Relaxed point defects in GeSb4Se7 (P-3m1)

Each is one defect in a periodic cell, named by the atoms that it adds and removes. Nearby atoms may have rearranged, and its site needn't be the most stable one. Unless it was free, the lattice is the bulk crystal's, which may come from another functional.

One Ge vacancy (Ge6Sb28Se49, charge -2), relaxed in r2SCAN+rVV10:
83
Lattice="8.035 6.9585 0 10.0437 -3.4792 0 2.0087 3.4792 -22.5732" pbc="T T T"
Ge 8.051 6.999 -22.57
Ge 12.043 6.996 -22.568
Se 9.995 1.183 -20.972
Se 8.029 4.631 -20.986
Se 12.059 4.63 -21.008
Se 16.072 4.642 -20.997
Se 4.062 4.65 -20.97
Se 10.029 8.086 -20.978
Se 14.038 8.117 -20.988
Sb 8.124 2.272 -19.166
Sb 5.949 5.717 -19.161
Sb 10.02 5.882 -19.173
Sb 4.042 2.33 -19.092
Sb 12.02 2.322 -19.102
Sb 14.057 5.794 -19.101
Sb 18.095 5.758 -19.09
Se 10.054 3.399 -17.559
Se 14.027 3.449 -17.558
Se 12.072 6.94 -17.555
Se 16.071 6.902 -17.553
Se 8.09 6.955 -17.555
Se 12.042 -0.016 -17.549
Se 5.962 3.471 -17.549
Se 6.028 1.189 -14.731
Se 10.039 1.179 -14.726
Se 14.053 1.196 -14.729
Se 8.033 4.66 -14.743
Se 12.044 4.666 -14.732
Se 16.068 4.658 -14.735
Se 10.049 8.147 -14.726
Sb 4.014 2.322 -13.171
Sb 8.034 2.323 -13.177
Sb 12.049 2.321 -13.17
Sb 6.018 5.797 -13.18
Sb 10.038 5.796 -13.179
Sb 14.059 5.798 -13.179
Sb 18.077 5.8 -13.174
Se 8.031 -0.005 -11.282
Se 12.05 -0.001 -11.291
Se 6.025 3.479 -11.279
Se 10.043 3.479 -11.286
Se 14.061 3.478 -11.292
Se 8.036 6.958 -11.283
Se 12.055 6.961 -11.291
Sb 2.01 1.158 -9.399
Sb 6.028 1.16 -9.393
Sb 10.049 1.161 -9.393
Sb 14.068 1.16 -9.393
Sb 8.037 4.636 -9.402
Sb 12.053 4.634 -9.396
Sb 16.072 4.636 -9.401
Se 10.038 -1.19 -7.847
Se 4.017 2.299 -7.838
Se 8.042 2.29 -7.84
Se 12.051 2.297 -7.831
Se 6.032 5.761 -7.845
Se 10.046 5.78 -7.849
Se 14.058 5.769 -7.842
Se 8.011 0.016 -5.018
Se 11.994 0.009 -5.013
Se 4.014 0.059 -5.02
Se 6.056 3.51 -5.019
Se 14.117 3.489 -5.028
Se 10.027 3.568 -5.015
Se 8.038 6.982 -5.027
Sb 1.988 1.208 -3.475
Sb 6.024 1.176 -3.481
Sb 8.063 4.642 -3.478
Sb 16.043 4.635 -3.492
Sb 10.063 1.082 -3.392
Sb 14.128 1.245 -3.416
Sb 11.957 4.694 -3.414
Se 6.04 -1.154 -1.585
Se 10.054 -1.121 -1.606
Se 4.006 2.318 -1.582
Se 8.022 2.335 -1.569
Se 12.055 2.325 -1.593
Se 16.022 2.314 -1.597
Se 10.085 5.78 -1.607
Ge 3.965 0.019 -0.001
Ge 8.028 -0.027 -0.003
Ge 12.035 -0.018 -0.008
Ge 14.116 3.467 -0.008

One interstitial Se atom (Ge7Sb28Se50, charge -1, atomic moments summing to 0.7 μB), relaxed in r2SCAN+rVV10:
85
Lattice="8.035 6.9585 0 10.0437 -3.4792 0 2.0087 3.4792 -22.5732" pbc="T T T"
Se 3.983 4.641 -21.084
Se 14.077 8.187 -21.084
Se 10.049 1.171 -21.039
Se 8.045 4.657 -21.046
Se 12.045 4.659 -21.045
Se 16.09 4.678 -21.05
Se 10.051 8.123 -21.05
Sb 4.02 2.341 -19.182
Sb 12.049 2.379 -19.171
Sb 6.02 5.839 -19.21
Sb 14.078 5.834 -19.189
Sb 18.056 5.815 -19.173
Sb 8.063 2.327 -19.144
Sb 10.012 5.802 -19.148
Se 14.069 3.58 -17.675
Se 12.068 0.008 -17.632
Se 6.067 3.488 -17.644
Se 10.056 3.474 -17.59
Se 7.95 6.903 -17.648
Se 12.069 6.946 -17.637
Se 16.097 6.928 -17.608
Sb 3.981 2.361 -15.145
Se 14.355 1.788 -15.012
Se 9.73 7.66 -15.007
Se 6.251 1.047 -14.626
Se 10.199 1.128 -14.627
Se 8.096 4.558 -14.505
Se 12.09 4.658 -14.521
Se 16.198 4.762 -14.49
Sb 12.353 2.056 -13.259
Sb 18.509 5.74 -13.252
Sb 6.141 5.916 -13.051
Sb 10.112 5.683 -13.023
Sb 14.1 5.798 -12.9
Sb 8.068 2.329 -12.817
Se 3.211 2.912 -12.759
Se 10.066 3.444 -11.098
Se 6.138 3.506 -11.13
Se 14.116 3.455 -11.134
Se 8.082 6.968 -11.12
Se 12.081 6.976 -11.061
Se 8.063 0.041 -11.039
Se 11.679 0.139 -10.556
Sb 6.049 1.176 -9.297
Sb 7.99 4.624 -9.343
Sb 16.058 4.61 -9.306
Sb 12.052 4.769 -9.328
Sb 1.979 1.182 -9.165
Sb 13.932 1.157 -9.176
Sb 9.952 1.231 -8.936
Se 3.977 2.306 -7.671
Se 10.13 5.743 -7.689
Se 6.027 5.813 -7.733
Se 14.093 5.806 -7.739
Se 10.004 -1.198 -7.601
Se 12.089 2.34 -7.601
Se 7.77 2.476 -7.549
Se 4.026 0.045 -5.069
Se 12.047 0.046 -5.05
Se 8.03 0.068 -5.071
Se 10.037 3.523 -5.077
Se 14.078 3.543 -5.066
Se 5.983 3.569 -5.056
Se 8.046 6.981 -5.068
Sb 2.001 1.191 -3.518
Sb 6.008 1.199 -3.534
Sb 10.042 1.191 -3.536
Sb 14.048 1.196 -3.492
Sb 8.014 4.671 -3.539
Sb 12.05 4.674 -3.548
Sb 16.059 4.67 -3.544
Se 6.039 -1.12 -1.643
Se 10.061 -1.133 -1.617
Se 8.038 2.34 -1.606
Se 4.019 2.367 -1.637
Se 12.045 2.357 -1.609
Se 16.066 2.351 -1.636
Se 10.051 5.826 -1.628
Ge 3.997 0.009 -0.05
Ge 8.026 0.038 -0.071
Ge 12.021 0.027 -0.098
Ge 6.038 3.504 -0.074
Ge 10.035 3.512 -0.063
Ge 14.059 3.517 -0.074
Ge 0.01 0.013 -0.042

Se in place of one Sb atom (Ge7Sb27Se50, charge +1), relaxed in r2SCAN+rVV10:
84
Lattice="8.035 6.9585 0 10.0437 -3.4792 0 2.0087 3.4792 -22.5732" pbc="T T T"
Ge 12.053 0.002 -22.561
Ge 6.043 3.479 -22.568
Ge 10.038 3.472 -22.557
Ge 14.069 3.47 -22.551
Ge 16.051 6.924 -22.571
Ge 8.032 6.958 -22.554
Ge 12.037 6.959 -22.571
Se 8.017 4.627 -20.972
Se 12.053 4.598 -20.955
Se 16.076 4.634 -20.966
Se 10.055 8.092 -20.969
Se 14.07 8.104 -20.96
Se 10.108 1.179 -20.927
Se 3.965 4.665 -20.932
Se 12.028 2.325 -19.151
Sb 4.019 2.334 -19.067
Sb 8.046 2.265 -19.1
Sb 6.028 5.754 -19.086
Sb 10.066 5.808 -19.079
Sb 14.035 5.776 -19.085
Sb 18.071 5.792 -19.07
Se 12.055 0.086 -17.578
Se 10.214 3.34 -17.627
Se 13.896 3.349 -17.629
Se 6.058 3.44 -17.53
Se 8.043 6.924 -17.52
Se 12.046 6.945 -17.524
Se 16.068 6.898 -17.532
Se 8.07 4.648 -14.758
Se 16.036 4.642 -14.758
Se 10.042 8.181 -14.763
Se 6.028 1.185 -14.731
Se 10.036 1.184 -14.724
Se 14.071 1.186 -14.729
Se 12.044 4.672 -14.726
Sb 4.015 2.325 -13.183
Sb 8.034 2.323 -13.175
Sb 12.047 2.319 -13.17
Sb 6.022 5.801 -13.188
Sb 10.038 5.806 -13.194
Sb 14.054 5.799 -13.18
Sb 18.069 5.801 -13.192
Se 8.038 0.001 -11.295
Se 12.04 -0.004 -11.311
Se 6.023 3.48 -11.294
Se 10.05 3.491 -11.308
Se 14.071 3.468 -11.309
Se 8.037 6.964 -11.298
Se 12.057 6.963 -11.295
Sb 2.012 1.157 -9.422
Sb 6.028 1.157 -9.417
Sb 10.046 1.161 -9.413
Sb 14.069 1.158 -9.411
Sb 8.035 4.64 -9.419
Sb 12.06 4.642 -9.411
Sb 16.079 4.638 -9.426
Se 10.043 -1.184 -7.864
Se 4.017 2.289 -7.86
Se 8.04 2.303 -7.863
Se 12.055 2.3 -7.859
Se 6.027 5.771 -7.86
Se 10.048 5.774 -7.862
Se 14.068 5.773 -7.861
Se 4.025 0.027 -5.017
Se 8.051 0.04 -5.022
Se 12.049 0.024 -5.025
Se 6.018 3.507 -5.026
Se 10.041 3.521 -5.032
Se 14.064 3.514 -5.027
Se 8.023 6.99 -5.017
Sb 2.004 1.177 -3.477
Sb 6.015 1.172 -3.479
Sb 10.029 1.166 -3.49
Sb 14.06 1.175 -3.491
Sb 8.029 4.643 -3.486
Sb 12.048 4.645 -3.483
Sb 16.069 4.642 -3.482
Se 10.049 -1.152 -1.567
Se 4.017 2.316 -1.567
Se 16.07 2.33 -1.566
Se 10.046 5.785 -1.559
Se 6.006 -1.143 -1.543
Se 8.058 2.324 -1.55
Se 12.082 2.336 -1.535
